Relaxed surfaces of TiMoB2 (Amm2)

Miller indices refer to the conventional cell with roughly a = 3.1 Å, b = 3.2 Å, c = 8.4 Å. A slab's termination, or an adsorbate's site, needn't be the most stable one. Unless it was free, the lattice is the bulk crystal's, which may come from another functional.

A (111) slab with Cl added as an adsorbate (B24ClMo12Ti12), relaxed in RPBE with the first 24 atoms held:
49
Lattice="-5.5944 4.3881 0 -7.7504 -4.3881 0 0 0 21.9726" pbc="T T F"
B -6.603 -2.885 6.192
B -7.749 1.503 6.192
B -3.301 1.503 6.192
Mo -8.823 -2.287 6.369
Mo -4.375 -2.287 6.369
Mo -5.521 2.101 6.369
Ti -11.044 -0.557 6.736
Ti -6.596 -0.557 6.736
Ti -2.148 -0.557 6.736
B -7.68 -4.206 6.814
B -8.826 0.182 6.814
B -4.378 0.182 6.814
B -8.76 -3.532 8.251
B -9.906 0.856 8.251
B -5.458 0.856 8.251
Mo -6.536 -2.826 8.436
Mo -7.682 1.562 8.436
Mo -3.234 1.562 8.436
Ti -8.76 -1.123 8.882
Ti -4.312 -1.123 8.882
Ti -5.458 3.265 8.882
B -10.985 -0.397 9.071
B -6.536 -0.397 9.071
B -2.088 -0.397 9.071
B -12.065 0.281 10.422
B -7.623 0.279 10.41
B -3.172 0.288 10.4
Mo -8.69 -3.39 10.601
Mo -9.855 0.986 10.617
Mo -5.393 1.001 10.589
Ti -10.919 -1.692 11.02
Ti -6.481 -1.702 11.009
Ti -7.628 2.68 10.988
B -4.245 -0.947 11.229
B -5.385 3.433 11.237
B -8.697 -0.966 11.261
B -0.912 -0.302 12.563
B -9.773 -0.264 12.731
B -5.305 -0.215 12.68
Mo -12.026 0.442 12.736
Mo -7.558 0.453 12.659
Mo -3.097 0.452 12.655
Ti -4.159 -2.212 13.194
B -6.402 -1.435 13.206
Ti -5.313 2.158 13.214
B -7.559 2.844 13.233
Ti -8.583 -2.266 13.325
B -10.848 -1.579 13.26
Cl -7.498 -3.473 15.157

A (111) slab with Cl added as an adsorbate (B24ClMo12Ti12), relaxed in RPBE with the first 24 atoms held:
49
Lattice="-5.5944 4.3881 0 -7.7504 -4.3881 0 0 0 21.9726" pbc="T T F"
B -10.861 -1.539 6.205
B -6.412 -1.539 6.205
B -7.558 2.85 6.205
Ti -8.614 -2.231 6.279
Ti -4.166 -2.231 6.279
Ti -5.312 2.157 6.279
B -9.779 -0.244 6.764
B -5.331 -0.244 6.764
B -0.882 -0.244 6.764
Mo -12.01 0.449 6.81
Mo -7.562 0.449 6.81
Mo -3.113 0.449 6.81
B -8.692 -0.961 8.251
B -4.244 -0.961 8.251
B -5.39 3.428 8.251
Ti -10.916 -1.686 8.44
Ti -6.468 -1.686 8.44
Ti -7.614 2.702 8.44
Mo -8.692 -3.389 8.886
Mo -9.838 0.999 8.886
Mo -5.39 0.999 8.886
B -12.063 0.293 9.071
B -7.614 0.293 9.071
B -3.166 0.293 9.071
B -10.971 -0.382 10.409
B -6.533 -0.389 10.441
B -2.082 -0.387 10.405
Ti -8.749 -1.121 10.631
Ti -4.317 -1.123 10.628
Ti -5.459 3.264 10.609
Mo -6.515 -2.819 11.01
Mo -7.68 1.571 11.025
Mo -3.223 1.583 10.988
B -8.753 -3.528 11.202
B -9.894 0.864 11.221
B -5.46 0.863 11.228
B -7.689 -4.234 12.645
B -4.339 0.26 12.552
Ti -11.028 -0.549 12.733
Ti -2.156 -0.518 12.73
B -8.817 0.209 12.656
Ti -6.561 -0.548 12.879
Mo -8.802 -2.292 13.079
Mo -5.503 2.134 13.098
B -6.642 -2.947 13.224
Mo -4.354 -2.27 13.204
B -7.748 1.535 13.269
B -3.303 1.527 13.253
Cl -5.314 -1.03 15.134

A (111) slab with Cl added as an adsorbate (B24ClMo12Ti12), relaxed in RPBE with the first 24 atoms held:
49
Lattice="-5.5944 4.3881 0 -7.7504 -4.3881 0 0 0 21.9726" pbc="T T F"
B -10.861 -1.539 6.205
B -6.412 -1.539 6.205
B -7.558 2.85 6.205
Ti -8.614 -2.231 6.279
Ti -4.166 -2.231 6.279
Ti -5.312 2.157 6.279
B -9.779 -0.244 6.764
B -5.331 -0.244 6.764
B -0.882 -0.244 6.764
Mo -12.01 0.449 6.81
Mo -7.562 0.449 6.81
Mo -3.113 0.449 6.81
B -8.692 -0.961 8.251
B -4.244 -0.961 8.251
B -5.39 3.428 8.251
Ti -10.916 -1.686 8.44
Ti -6.468 -1.686 8.44
Ti -7.614 2.702 8.44
Mo -8.692 -3.389 8.886
Mo -9.838 0.999 8.886
Mo -5.39 0.999 8.886
B -12.063 0.293 9.071
B -7.614 0.293 9.071
B -3.166 0.293 9.071
B -10.972 -0.387 10.411
B -6.53 -0.388 10.419
B -2.08 -0.386 10.415
Ti -8.759 -1.123 10.623
Ti -4.312 -1.122 10.62
Ti -5.456 3.264 10.617
Mo -6.507 -2.817 11.019
Mo -7.687 1.572 11.017
Mo -3.224 1.574 11.003
B -8.753 -3.525 11.214
B -9.897 0.866 11.225
B -5.45 0.862 11.215
B -4.37 0.232 12.614
B -7.677 -4.211 12.665
Ti -11.033 -0.546 12.74
Ti -2.154 -0.536 12.741
B -8.823 0.206 12.652
Ti -6.579 -0.554 12.751
Mo -8.803 -2.285 13.092
Mo -5.517 2.121 13.087
B -6.632 -2.888 13.249
Mo -4.341 -2.286 13.291
B -7.697 1.477 13.26
B -3.301 1.522 13.26
Cl -4.395 -1.816 15.574
